Relaxed structures: Fm-3m PbTe(100) on Fm-3m MgO(100)

2 cells of PbTe(100) on 5 of MgO(100), with [010] along [01-3]; the film is strained by +1.7% and +1.7% in the plane and +0.0% along its normal. The learned potential PET-MAD placed the film on the substrate, for up to three pairs of terminations. DFT then relaxed up to 6 Å on each side of the interface, with the rest of the substrate held and the rest of the film rigid, and the same atoms of each slab alone.

The strained slab of Fm-3m PbTe(100) alone (14 Pb and 14 Te atoms), relaxed in r2SCAN+rVV10:
28
Lattice="2.9591 5.9181 0 -5.9181 2.9591 0 0 0 33.6" pbc="T T F"
Te -0.757 3.628 7.044
Te -2.279 8.001 7.042
Pb -3.768 5.228 7.175
Pb 0.579 6.521 7.177
Pb -0.791 3.6 10.161
Te -3.751 5.071 10.236
Te 0.695 6.564 10.236
Pb -2.264 8.058 10.158
Te -0.803 3.619 13.543
Pb -3.763 5.099 13.543
Pb 0.676 6.578 13.543
Te -2.283 8.058 13.543
Pb -0.803 3.619 16.796
Te -3.763 5.099 16.796
Te 0.676 6.578 16.796
Pb -2.283 8.058 16.796
Te -0.803 3.619 20.048
Pb -3.763 5.099 20.048
Pb 0.676 6.578 20.048
Te -2.283 8.058 20.048
Te -3.764 5.093 23.356
Te 0.675 6.573 23.356
Pb -0.797 3.616 23.452
Pb -2.277 8.055 23.452
Pb -3.763 5.102 26.412
Pb 0.676 6.582 26.412
Te -0.805 3.615 26.558
Te -2.284 8.054 26.558
